Relaxed surfaces of Sc6AsS5 (C2/m)

Miller indices refer to the conventional cell with roughly a = 6.4 Å, b = 11.2 Å, c = 6.5 Å, beta = 109.4°. A slab's termination, or an adsorbate's site, needn't be the most stable one. Unless it was free, the lattice is the bulk crystal's, which may come from another functional.

A (131) slab (3 As, 15 S and 18 Sc atoms), relaxed in RPBE:
36
Lattice="8.4087 0 0 -3.3648 10.0827 0 0 0 20.2696" pbc="T T F"
As -0.004 8.403 7.147
S 8.385 0.009 7.332
S 1.685 3.372 7.312
S 5.044 1.706 7.35
S 6.708 5.03 7.352
S 3.375 6.71 7.39
Sc 7.559 2.527 7.603
Sc 2.518 0.84 7.653
Sc 4.203 4.205 7.711
Sc 0.839 5.89 7.67
Sc -2.52 7.564 7.668
Sc 2.509 9.242 7.669
S 2.508 0.836 10.11
Sc 4.988 1.674 10.138
As 7.563 2.524 10.135
Sc 1.73 3.374 10.132
Sc 6.702 5.085 10.14
S 0.837 5.891 10.135
S 5.881 7.565 10.135
Sc -0.006 8.413 10.094
S 2.516 9.24 10.134
Sc -3.349 10.046 10.129
S 4.21 4.212 10.16
Sc 3.36 6.718 10.176
Sc 2.515 0.844 12.559
Sc 4.2 4.208 12.617
Sc 0.844 5.889 12.6
Sc 5.873 7.566 12.601
Sc 2.514 9.24 12.599
Sc -0.841 2.522 12.666
S 0.01 0.018 12.918
S 1.674 3.342 12.919
S -1.667 5.039 12.938
S -0.022 8.421 12.88
S 5.033 1.676 12.958
As 3.357 6.728 13.122

A (131) slab with N added as an adsorbate (3 As, 1 N, 15 S and 18 Sc atoms), relaxed in RPBE with the first 24 atoms held:
37
Lattice="8.4087 0 0 -3.3648 10.0827 0 0 0 20.2696" pbc="T T F"
As -0.004 8.403 5.897
S 8.385 0.009 6.082
S 5.044 1.706 6.1
S 1.685 3.372 6.062
S 6.708 5.03 6.102
S 3.375 6.71 6.14
Sc 2.518 0.84 6.403
Sc 7.559 2.527 6.353
Sc 0.839 5.89 6.42
Sc -2.52 7.564 6.418
Sc 2.509 9.242 6.419
Sc 4.203 4.205 6.461
Sc -0.006 8.413 8.844
S 2.508 0.836 8.86
Sc 4.988 1.674 8.888
As 7.563 2.524 8.885
Sc 1.73 3.374 8.882
S 4.21 4.212 8.91
Sc 6.702 5.085 8.89
S 0.837 5.891 8.885
Sc 3.36 6.718 8.926
S 5.881 7.565 8.885
S 2.516 9.24 8.884
Sc -3.349 10.046 8.879
Sc 2.507 0.772 11.296
Sc -2.377 7.595 11.339
Sc 2.468 9.389 11.334
Sc 7.515 2.482 11.41
S 1.58 3.154 11.539
Sc 3.998 4.341 11.534
Sc 1.065 5.791 11.525
S 0.006 0.015 11.626
S 4.971 1.75 11.7
S -1.636 5.045 11.656
S 0.057 8.398 11.652
As 3.511 7.022 11.871
N 2.725 5.472 12.652

A (131) slab with N added as an adsorbate (3 As, 1 N, 15 S and 18 Sc atoms), relaxed in RPBE with the first 24 atoms held:
37
Lattice="8.4087 0 0 -3.3648 10.0827 0 0 0 20.2696" pbc="T T F"
As -0.004 8.403 5.897
S 8.385 0.009 6.082
S 5.044 1.706 6.1
S 1.685 3.372 6.062
S 6.708 5.03 6.102
S 3.375 6.71 6.14
Sc 2.518 0.84 6.403
Sc 7.559 2.527 6.353
Sc 0.839 5.89 6.42
Sc -2.52 7.564 6.418
Sc 2.509 9.242 6.419
Sc 4.203 4.205 6.461
Sc -0.006 8.413 8.844
S 2.508 0.836 8.86
Sc 4.988 1.674 8.888
As 7.563 2.524 8.885
Sc 1.73 3.374 8.882
S 4.21 4.212 8.91
Sc 6.702 5.085 8.89
S 0.837 5.891 8.885
Sc 3.36 6.718 8.926
S 5.881 7.565 8.885
S 2.516 9.24 8.884
Sc -3.349 10.046 8.879
Sc -0.849 2.588 11.426
Sc 4.2 4.209 11.388
Sc 0.863 5.838 11.363
S 0.023 8.363 11.433
Sc 2.502 9.227 11.352
S 8.324 0.077 11.469
S 5.027 1.664 11.713
S 1.684 3.309 11.69
S -1.66 5.063 11.709
As 3.393 6.746 11.857
Sc 2.348 0.511 12.455
Sc -2.391 7.962 12.526
N -1.679 9.31 13.659

A (10-1) slab (3 As, 15 S and 18 Sc atoms), relaxed in RPBE:
36
Lattice="7.5214 0 0 0 11.2781 0 0 0 20.2742" pbc="T T F"
As 1.879 5.639 7.161
S 5.64 1.877 7.316
S 5.64 9.401 7.316
S 1.866 1.859 7.351
S 5.629 5.639 7.409
S 1.866 9.419 7.351
Sc 3.753 0 7.605
Sc 7.513 0 7.697
Sc 3.75 3.757 7.671
Sc 7.517 3.765 7.67
Sc 3.75 7.521 7.671
Sc 7.517 7.513 7.67
As 3.756 0 10.137
S 7.517 0 10.137
Sc 1.834 1.897 10.136
Sc 5.679 1.897 10.138
S 3.756 3.759 10.137
S 7.517 3.775 10.137
Sc 1.867 5.639 10.104
S 3.756 7.519 10.137
S 7.517 7.503 10.137
Sc 1.834 9.381 10.136
Sc 5.679 9.381 10.138
Sc 5.646 5.639 10.17
Sc 0 0 12.578
Sc 3.763 3.757 12.603
Sc 7.517 3.765 12.604
Sc 3.763 7.521 12.603
Sc 7.517 7.513 12.604
Sc 3.76 0 12.669
S 5.646 1.859 12.923
S 1.884 5.639 12.865
S 5.646 9.419 12.923
S 1.873 1.877 12.958
S 1.873 9.401 12.958
As 5.634 5.639 13.113

A (10-1) slab with N added as an adsorbate (3 As, 1 N, 15 S and 18 Sc atoms), relaxed in RPBE with the first 24 atoms held:
37
Lattice="7.5214 0 0 0 11.2781 0 0 0 20.2742" pbc="T T F"
As 1.879 5.639 5.911
S 1.866 1.859 6.101
S 5.64 1.877 6.066
S 1.866 9.419 6.101
S 5.64 9.401 6.066
S 5.629 5.639 6.159
Sc 3.753 0 6.355
Sc 7.513 0 6.447
Sc 3.75 3.757 6.421
Sc 7.517 3.765 6.42
Sc 3.75 7.521 6.421
Sc 7.517 7.513 6.42
As 3.756 0 8.887
S 7.517 0 8.887
Sc 1.834 1.897 8.886
Sc 5.679 1.897 8.888
S 3.756 3.759 8.887
S 7.517 3.775 8.887
Sc 1.867 5.639 8.854
Sc 5.646 5.639 8.92
S 3.756 7.519 8.887
S 7.517 7.503 8.887
Sc 1.834 9.381 8.886
Sc 5.679 9.381 8.888
Sc 7.501 -0.001 11.336
Sc 3.729 3.566 11.328
Sc 3.729 7.711 11.328
Sc 3.757 -0.001 11.42
Sc 7.505 4.007 11.519
S 2.103 5.638 11.462
Sc 7.505 7.268 11.52
S 1.815 1.863 11.691
S 5.662 1.854 11.675
S 1.815 9.414 11.691
S 5.663 9.422 11.676
As 5.297 5.639 11.93
N 7.061 5.637 12.64

A (10-1) slab with N added as an adsorbate (3 As, 1 N, 15 S and 18 Sc atoms), relaxed in RPBE with the first 24 atoms held:
37
Lattice="7.5214 0 0 0 11.2781 0 0 0 20.2742" pbc="T T F"
As 1.879 5.639 5.911
S 1.866 1.859 6.101
S 5.64 1.877 6.066
S 1.866 9.419 6.101
S 5.64 9.401 6.066
S 5.629 5.639 6.159
Sc 3.753 0 6.355
Sc 7.513 0 6.447
Sc 3.75 3.757 6.421
Sc 7.517 3.765 6.42
Sc 3.75 7.521 6.421
Sc 7.517 7.513 6.42
As 3.756 0 8.887
S 7.517 0 8.887
Sc 1.834 1.897 8.886
Sc 5.679 1.897 8.888
S 3.756 3.759 8.887
S 7.517 3.775 8.887
Sc 1.867 5.639 8.854
Sc 5.646 5.639 8.92
S 3.756 7.519 8.887
S 7.517 7.503 8.887
Sc 1.834 9.381 8.886
Sc 5.679 9.381 8.888
Sc 0.014 3.813 11.342
Sc 0.014 7.465 11.342
Sc 3.747 3.794 11.359
Sc 3.747 7.485 11.359
S 5.654 1.987 11.528
S 5.654 9.291 11.528
S 1.847 2.015 11.65
S 1.887 5.639 11.598
S 1.847 9.263 11.65
Sc 3.476 0 11.83
As 5.636 5.639 11.869
Sc 6.163 0 13.083
N 4.402 0 13.53

A (131) slab with O added as an adsorbate (3 As, 1 O, 15 S and 18 Sc atoms), relaxed in r2SCAN with the first 24 atoms held:
37
Lattice="8.3126 0 0 -3.328 9.9711 0 0 0 20.1984" pbc="T T F"
As -0.01 8.307 5.911
S 8.285 0.007 6.092
S 4.981 1.684 6.109
S 1.659 3.331 6.072
S 6.625 4.971 6.11
S 3.329 6.633 6.147
Sc 7.468 2.496 6.339
Sc 2.482 0.831 6.386
Sc 4.148 4.155 6.443
Sc 0.822 5.819 6.402
Sc 5.811 7.477 6.4
Sc 2.477 9.139 6.401
S 2.476 0.825 8.826
As 7.472 2.494 8.849
Sc 1.702 3.336 8.846
S 0.823 5.823 8.85
S 5.808 7.479 8.849
Sc -0.014 8.315 8.811
S 2.48 9.136 8.849
Sc 4.995 9.931 8.844
Sc 4.929 1.652 8.852
S 4.155 4.163 8.873
Sc 6.621 5.028 8.855
Sc 3.317 6.644 8.887
Sc 2.475 0.915 11.248
Sc 4.061 4.135 11.312
S 0.082 8.529 11.335
Sc 2.565 9.151 11.299
Sc 7.487 2.406 11.356
S 6.545 4.761 11.385
S 4.974 1.653 11.596
S 1.577 3.359 11.617
S -3.25 9.928 11.605
As 3.318 6.651 11.793
Sc 0.528 6.017 11.899
Sc -2.194 7.277 11.913
O -0.822 6.66 13.111

A (131) slab with O added as an adsorbate (3 As, 1 O, 15 S and 18 Sc atoms), relaxed in r2SCAN with the first 24 atoms held:
37
Lattice="8.3126 0 0 -3.328 9.9711 0 0 0 20.1984" pbc="T T F"
As -0.01 8.307 5.911
S 8.285 0.007 6.092
S 4.981 1.684 6.109
S 1.659 3.331 6.072
S 6.625 4.971 6.11
S 3.329 6.633 6.147
Sc 7.468 2.496 6.339
Sc 2.482 0.831 6.386
Sc 4.148 4.155 6.443
Sc 0.822 5.819 6.402
Sc 5.811 7.477 6.4
Sc 2.477 9.139 6.401
S 2.476 0.825 8.826
As 7.472 2.494 8.849
Sc 1.702 3.336 8.846
S 0.823 5.823 8.85
S 5.808 7.479 8.849
Sc -0.014 8.315 8.811
S 2.48 9.136 8.849
Sc 4.995 9.931 8.844
Sc 4.929 1.652 8.852
S 4.155 4.163 8.873
Sc 6.621 5.028 8.855
Sc 3.317 6.644 8.887
Sc 4.143 4.158 11.325
Sc 0.827 5.825 11.309
Sc -2.499 7.484 11.309
Sc 2.462 9.129 11.313
Sc -0.81 2.499 11.375
S 8.271 0.003 11.508
S 5.017 1.672 11.543
S 1.651 3.344 11.519
S -0.023 8.294 11.486
S -1.651 4.98 11.569
As 3.316 6.653 11.734
Sc 2.479 0.83 12.189
O 2.446 0.822 13.877

A (131) slab (3 As, 15 S and 18 Sc atoms), relaxed in r2SCAN with the first 24 atoms held:
36
Lattice="8.3126 0 0 -3.328 9.9711 0 0 0 20.1984" pbc="T T F"
As -0.01 8.307 5.911
S 8.285 0.007 6.092
S 4.981 1.684 6.109
S 1.659 3.331 6.072
S 6.625 4.971 6.11
S 3.329 6.633 6.147
Sc 7.468 2.496 6.339
Sc 2.482 0.831 6.386
Sc 4.148 4.155 6.443
Sc 0.822 5.819 6.402
Sc 5.811 7.477 6.4
Sc 2.477 9.139 6.401
S 2.476 0.825 8.826
As 7.472 2.494 8.849
Sc 1.702 3.336 8.846
S 0.823 5.823 8.85
S 5.808 7.479 8.849
Sc -0.014 8.315 8.811
S 2.48 9.136 8.849
Sc 4.995 9.931 8.844
Sc 4.929 1.652 8.852
S 4.155 4.163 8.873
Sc 6.621 5.028 8.855
Sc 3.317 6.644 8.887
Sc 2.487 0.837 11.254
Sc 4.148 4.156 11.31
Sc 0.83 5.821 11.296
Sc 5.804 7.481 11.297
Sc 2.48 9.139 11.294
Sc 7.474 2.489 11.359
S -0.027 8.324 11.548
S 0.006 0.017 11.577
S 4.974 1.657 11.622
S 1.648 3.304 11.585
S -1.652 4.981 11.595
As 3.316 6.652 11.785

A (131) slab with AsS5Sc4 beyond the crystal's formula (8 As, 40 S and 46 Sc atoms), relaxed in r2SCAN:
94
Lattice="10.5118 0 0 -5.2484 15.77 0 0 0 22.8267" pbc="T T F"
As 0.012 5.271 7.218
As 2.642 13.162 7.2
S 7.872 2.621 7.343
S 0.017 0.024 7.388
S 5.25 0.029 7.388
S 2.654 2.661 7.405
S 5.258 5.262 7.388
S 7.871 7.797 7.422
S 2.65 7.904 7.381
S 0.073 10.51 7.411
S -2.617 13.261 7.392
S 5.208 10.517 7.455
Sc 2.632 0.048 7.63
Sc -0.043 7.917 7.647
Sc 5.308 7.933 7.626
Sc -0.013 13.106 7.629
Sc 5.293 13.116 7.65
Sc 7.892 0.032 7.658
Sc -0.009 2.648 7.672
Sc 5.278 2.643 7.702
Sc 7.894 5.235 7.673
Sc 2.633 5.273 7.692
Sc 2.64 10.53 7.658
Sc 7.887 2.611 10.019
Sc -0.046 10.505 10.031
Sc -2.611 13.107 10.043
Sc 2.635 13.154 10.046
Sc 5.297 0.008 10.094
Sc 10.479 0.003 10.097
S 0.004 2.649 10.144
Sc 2.637 2.683 10.116
Sc 5.275 5.24 10.129
Sc -0.007 5.291 10.077
Sc -2.59 7.927 10.058
S -0.011 7.895 10.128
Sc 2.584 7.898 10.066
S -2.622 10.521 10.11
S 2.633 10.526 10.141
Sc 5.311 10.542 10.106
S 0.009 13.143 10.105
S 5.269 13.15 10.136
S 2.642 15.766 10.128
As 2.631 0.013 10.157
S 5.263 2.635 10.156
S 2.63 5.282 10.172
S 7.893 5.267 10.163
As 5.258 7.892 10.155
S 5.259 0.012 12.671
Sc 0.043 2.644 12.73
Sc 5.225 2.639 12.733
As 7.891 2.634 12.67
S 2.632 2.65 12.699
S 0.005 5.267 12.691
S 5.265 5.274 12.722
S -2.616 7.896 12.717
Sc -0.037 7.874 12.72
S 2.64 7.891 12.686
As 0.015 10.525 12.672
S 5.285 10.522 12.699
S -2.62 13.15 12.664
S 2.644 13.135 12.655
Sc 5.28 13.126 12.75
Sc -0.001 13.177 12.697
Sc 2.637 15.734 12.71
S -5.242 15.768 12.683
Sc 2.635 0.035 12.808
Sc 2.639 5.263 12.781
Sc 7.885 5.31 12.784
Sc 5.319 7.912 12.796
Sc -2.649 10.489 12.768
Sc 2.69 10.519 12.76
Sc 5.244 0.004 15.125
Sc 2.641 13.144 15.134
Sc 0.019 -0.001 15.155
Sc 2.63 2.615 15.168
Sc 7.89 2.598 15.197
Sc -0.02 5.301 15.177
Sc 5.286 5.311 15.198
Sc 2.634 7.887 15.169
Sc -0.035 10.483 15.201
Sc 5.317 10.5 15.18
Sc -2.62 13.182 15.154
S -0.007 2.623 15.439
S 5.272 2.618 15.439
S 7.891 5.156 15.434
S 0.066 7.899 15.372
S 5.2 7.907 15.416
S 2.623 10.512 15.446
S -2.597 10.62 15.404
S 0.015 13.155 15.438
S 2.619 15.756 15.421
S 2.65 0.026 15.484
As 2.631 5.254 15.627
As 5.262 13.146 15.609

A (131) slab with S10Sc12 beyond the crystal's formula (6 As, 40 S and 48 Sc atoms), relaxed in r2SCAN:
94
Lattice="10.5118 0 0 -5.2484 15.77 0 0 0 22.8267" pbc="T T F"
As 0.005 5.264 7.182
S 5.268 5.248 7.349
S 0.041 10.569 7.326
S 2.655 2.614 7.374
S 7.874 2.621 7.365
S -2.631 7.921 7.371
S 2.648 7.914 7.377
S 5.234 10.576 7.375
S -2.62 13.141 7.394
S 0.049 15.724 7.353
S 5.232 15.73 7.351
Sc 2.636 5.274 7.647
Sc 7.896 5.253 7.639
Sc 0.019 7.936 7.642
Sc 5.256 7.943 7.615
Sc -2.613 15.751 7.61
Sc 7.888 0.068 7.695
Sc -0.003 2.6 7.65
Sc 5.276 2.571 7.679
Sc -2.607 10.545 7.681
Sc 2.629 10.472 7.701
Sc -0.079 13.137 7.7
Sc 5.354 13.152 7.723
Sc 7.889 2.593 10.031
Sc 0.025 5.27 10.037
Sc 0.016 10.528 10.016
As 2.633 0.013 10.14
S 0.009 2.635 10.131
S 5.26 2.625 10.145
Sc 2.635 2.687 10.102
Sc 5.244 5.234 10.08
S 2.633 5.278 10.122
S 7.892 5.253 10.113
Sc -2.582 7.903 10.091
S 0.004 7.892 10.121
Sc 2.595 7.889 10.072
As 5.268 7.899 10.143
Sc 5.255 10.569 10.096
Sc -2.611 13.111 10.098
Sc 0.077 15.765 10.068
Sc 5.205 15.761 10.072
S -2.622 10.514 10.152
S 2.637 10.529 10.157
S 0.01 13.147 10.165
Sc 2.637 13.16 10.175
S 5.273 13.158 10.194
S 2.642 15.758 10.155
S 0.001 5.259 12.633
S 0.001 0.012 12.696
S 5.262 0.022 12.682
As 7.889 2.634 12.687
S 2.632 2.659 12.672
Sc 2.636 5.257 12.652
S 5.264 5.269 12.661
Sc 7.884 5.305 12.729
Sc 0.019 7.848 12.731
S -2.616 7.902 12.675
S 2.636 7.888 12.67
Sc -2.656 10.514 12.736
As 0.006 10.517 12.684
S 5.27 10.525 12.705
S 2.641 13.139 12.705
S -2.619 13.164 12.714
Sc 0.03 13.183 12.746
Sc 2.638 15.73 12.725
Sc 2.633 0.054 12.795
Sc 0.068 2.656 12.755
Sc 5.196 2.651 12.759
Sc 5.258 7.889 12.81
Sc 2.679 10.528 12.755
Sc 5.248 13.146 12.79
Sc 5.246 0.075 15.147
Sc 2.634 2.579 15.132
Sc -0.081 5.265 15.104
Sc 5.352 5.28 15.126
Sc 2.645 7.945 15.125
Sc 7.88 7.872 15.146
Sc 0.013 0.047 15.176
Sc 7.886 2.666 15.216
Sc 0.018 10.474 15.211
Sc 5.255 10.48 15.185
Sc 2.637 13.143 15.18
Sc -2.623 13.164 15.187
S 7.893 5.276 15.433
S 2.648 0.025 15.462
S 7.866 0.032 15.452
S 0.041 2.687 15.475
S 5.224 2.693 15.474
S 0.039 7.84 15.452
S 5.233 7.848 15.501
S -2.607 10.496 15.456
S 2.625 10.503 15.45
S 0.005 13.169 15.478
As 5.268 13.153 15.645

A (131) slab with AsS5Sc4 beyond the crystal's formula (5 As, 25 S and 28 Sc atoms), relaxed in r2SCAN:
58
Lattice="8.3126 0 0 -3.328 9.9711 0 0 0 25.4551" pbc="T T F"
As -0.025 8.307 7.195
S 8.284 0.01 7.377
S 4.988 1.602 7.425
S 1.541 3.288 7.395
S -1.585 5.011 7.432
S 3.314 6.718 7.424
Sc 2.501 0.868 7.625
Sc 7.396 2.525 7.609
Sc 0.873 5.812 7.631
Sc 5.794 7.43 7.641
Sc 2.468 9.138 7.646
Sc 1.69 3.317 10.021
Sc 6.61 5.015 10.037
Sc 3.345 6.624 10.044
Sc -0.03 8.321 10.01
Sc -3.314 9.938 10.05
S 2.474 0.828 10.103
Sc 4.922 1.674 10.053
S 4.146 4.153 10.104
S 0.824 5.82 10.132
S 5.817 7.476 10.129
S 2.475 9.137 10.139
As 7.465 2.492 10.155
S 8.305 0.002 12.742
Sc 2.504 0.842 12.657
S 4.976 1.663 12.728
S 1.646 3.325 12.713
Sc 4.147 4.138 12.72
S 6.634 4.986 12.745
As 3.312 6.649 12.728
Sc 5.806 7.48 12.704
S -0.011 8.311 12.71
Sc 2.476 9.16 12.735
Sc 7.447 2.484 12.798
Sc 0.817 5.818 12.751
As 2.486 0.834 15.3
S 4.148 4.16 15.316
S 0.806 5.822 15.326
S 5.799 7.478 15.323
Sc 8.261 0.009 15.434
Sc 5.029 1.653 15.402
S 7.477 2.499 15.352
Sc 1.624 3.36 15.406
Sc -1.659 4.976 15.445
Sc 3.278 6.674 15.411
Sc 0.013 8.283 15.418
S 2.477 9.145 15.351
Sc 2.555 0.801 17.846
Sc 7.45 2.459 17.83
Sc 4.155 4.16 17.809
Sc 0.829 5.867 17.814
Sc 5.75 7.486 17.824
S 4.963 1.724 18.03
S 3.309 6.58 18.031
S -0.104 8.286 18.023
S 0.097 0.039 18.06
S 1.667 3.317 18.078
As -1.664 4.991 18.26

A (131) slab with AsS3Sc6 beyond the crystal's formula (8 As, 38 S and 48 Sc atoms), relaxed in r2SCAN:
94
Lattice="10.5118 0 0 -5.2484 15.77 0 0 0 22.8267" pbc="T T F"
As 0.007 5.271 7.166
As 2.68 13.101 7.19
S 0.021 0.028 7.396
S 5.257 0.008 7.376
S 2.654 2.627 7.401
S 7.874 2.619 7.351
S 5.258 5.234 7.363
S 2.67 7.929 7.358
S 7.846 7.942 7.36
S -0.016 10.514 7.388
S -2.639 13.107 7.365
Sc 7.892 5.281 7.642
Sc 5.26 7.795 7.602
Sc -0.001 7.905 7.642
Sc -2.609 15.742 7.623
Sc 5.272 2.629 7.689
Sc 0.003 2.651 7.652
Sc 2.628 5.294 7.662
Sc -2.545 10.526 7.704
Sc 2.522 10.503 7.678
Sc 0.011 13.136 7.655
Sc 5.288 13.228 7.693
Sc 2.646 15.745 7.65
Sc 7.877 2.631 10.024
Sc 0 5.278 10.043
Sc 2.664 13.153 10.043
Sc 5.304 0.024 10.099
S 7.889 0.005 10.13
S 0.006 2.64 10.126
S 5.258 2.633 10.149
Sc 2.644 2.672 10.103
Sc 5.264 5.232 10.086
S 7.893 5.262 10.124
Sc -2.587 7.892 10.077
S 0.006 7.886 10.125
Sc 2.597 7.887 10.074
As 5.261 7.907 10.119
Sc 0.005 10.5 10.061
Sc -2.636 13.109 10.097
S 0.016 13.146 10.139
Sc 5.226 15.759 10.096
As 2.635 0.008 10.15
S 2.628 5.272 10.155
S -2.614 10.514 10.162
S 2.63 10.524 10.15
Sc 5.266 10.573 10.171
S 5.267 13.162 10.179
S 0.006 5.255 12.647
S 0.004 0.007 12.701
S 5.264 0.014 12.678
S 2.633 2.642 12.697
Sc 5.218 2.623 12.728
As 7.887 2.639 12.676
Sc 0.048 2.658 12.73
S 5.257 5.271 12.688
Sc 7.91 5.307 12.73
Sc 0.008 7.844 12.655
S -2.624 7.903 12.665
S 2.644 7.892 12.677
As 0.013 10.51 12.708
S 5.268 10.53 12.702
S 2.645 13.145 12.672
S -2.619 13.154 12.703
Sc 0.009 13.185 12.741
Sc 2.63 15.745 12.724
Sc 2.645 0.015 12.802
Sc 2.609 5.264 12.784
Sc 5.268 7.917 12.765
Sc -2.652 10.525 12.75
Sc 2.677 10.53 12.752
Sc 5.273 13.139 12.783
Sc 5.25 0.017 15.138
Sc -0.014 5.189 15.133
Sc 2.752 7.913 15.149
Sc 7.819 7.891 15.123
Sc 2.628 2.672 15.177
Sc 7.882 2.675 15.204
Sc 5.263 5.281 15.172
Sc 5.274 10.511 15.185
Sc 0.014 10.622 15.225
Sc -2.619 13.136 15.184
Sc 2.646 13.123 15.164
Sc -5.241 15.765 15.175
S 7.868 0.02 15.426
S -0.011 2.618 15.431
S 5.29 7.903 15.439
S 2.648 0.027 15.476
S 5.265 2.639 15.451
S 7.912 5.31 15.461
S -2.573 10.475 15.466
S 2.603 10.487 15.468
S 0.015 13.183 15.464
As 2.593 5.315 15.637
As 5.267 13.146 15.66

A (131) slab with S10Sc4 beyond the crystal's formula (8 As, 50 S and 52 Sc atoms), relaxed in r2SCAN:
110
Lattice="11.1476 0 0 3.7137 14.8706 0 0 0 25.4551" pbc="T T F"
As 7.427 3.731 7.167
S 3.789 0.09 7.441
S 11.137 0.185 7.428
S 3.688 3.732 7.388
S 11.173 3.736 7.377
S 3.696 7.265 7.445
S 7.499 7.397 7.436
S 11.097 7.362 7.427
S 11.017 11.188 7.448
S 7.352 0.071 7.46
S 7.57 11.191 7.455
Sc 1.857 1.82 7.591
Sc 9.262 1.839 7.632
Sc 5.596 5.632 7.626
Sc 9.28 5.572 7.641
Sc 9.296 9.351 7.565
Sc 9.302 12.999 7.628
Sc 5.58 1.902 7.66
Sc 1.85 5.625 7.658
Sc 7.441 3.738 10.008
Sc 11.098 3.741 10.049
Sc 7.384 7.446 10.044
Sc 11.199 7.448 10.046
Sc 3.716 7.505 9.977
Sc 7.365 11.167 9.959
Sc 11.207 11.177 9.975
Sc 14.841 14.836 9.959
Sc 7.479 0 10.057
As 1.851 1.876 10.14
S 9.288 1.867 10.131
Sc 3.742 3.769 10.059
S 1.859 5.588 10.146
S 5.574 5.596 10.12
S 9.283 5.605 10.134
S 5.543 9.343 10.081
As 9.288 9.31 10.124
S 13.034 9.334 10.073
S 5.536 12.995 10.077
S 9.285 13.022 10.123
S 13.039 12.998 10.082
Sc 7.405 14.839 10.072
S 5.577 1.869 10.163
Sc 3.709 11.162 10.307
S 11.145 11.162 12.645
S 3.711 0.001 12.73
S 11.146 0.005 12.705
Sc 9.294 1.884 12.712
S 7.431 3.723 12.698
S 11.143 3.729 12.728
Sc 1.845 5.573 12.743
Sc 5.592 5.565 12.681
Sc 9.271 5.583 12.696
As 3.712 7.446 12.697
S 7.427 7.457 12.725
S 11.141 7.452 12.75
Sc 5.573 9.309 12.727
Sc 12.992 9.324 12.718
S 7.426 11.164 12.728
Sc 5.562 13.03 12.7
Sc 9.279 13.019 12.728
Sc 13.008 13.003 12.737
As 7.427 0.011 12.758
Sc 1.868 1.874 12.759
Sc 5.546 1.893 12.774
S 3.707 3.734 12.757
Sc 9.291 9.298 12.755
S 3.708 11.166 12.81
Sc 11.144 11.166 15.148
S 1.856 1.852 15.321
S 5.565 1.861 15.335
S 9.279 1.87 15.309
S 1.851 5.59 15.325
S 5.562 5.589 15.292
As 9.288 5.581 15.315
S 5.567 9.306 15.332
As 5.565 13.018 15.331
Sc 3.755 0.011 15.411
Sc 11.088 0.009 15.409
Sc 3.698 3.719 15.447
Sc 7.397 3.688 15.396
Sc 11.188 3.716 15.406
Sc 3.66 7.457 15.398
Sc 7.447 7.489 15.383
S 9.316 9.333 15.378
S 12.961 9.329 15.373
S 9.31 12.985 15.374
S 12.966 12.994 15.382
Sc 11.159 7.492 15.496
Sc 3.645 11.151 15.48
Sc 7.488 11.161 15.496
Sc 11.136 14.823 15.478
Sc 5.543 1.825 17.829
Sc 9.289 1.832 17.797
Sc 1.859 1.885 17.814
Sc 1.877 5.618 17.823
Sc 5.559 5.555 17.795
Sc 5.551 9.329 17.827
Sc 9.282 5.637 17.864
Sc 5.557 12.976 17.89
S 0.042 0.095 18.028
S 3.64 0.06 18.02
S 7.442 0.192 18.011
S 11.149 7.272 18.027
S 3.786 7.386 17.995
S 7.349 7.367 18.014
S 3.835 11.14 18.008
S 7.282 11.136 18
S 7.451 3.725 18.067
S 11.114 3.721 18.078
As 3.712 3.726 18.289
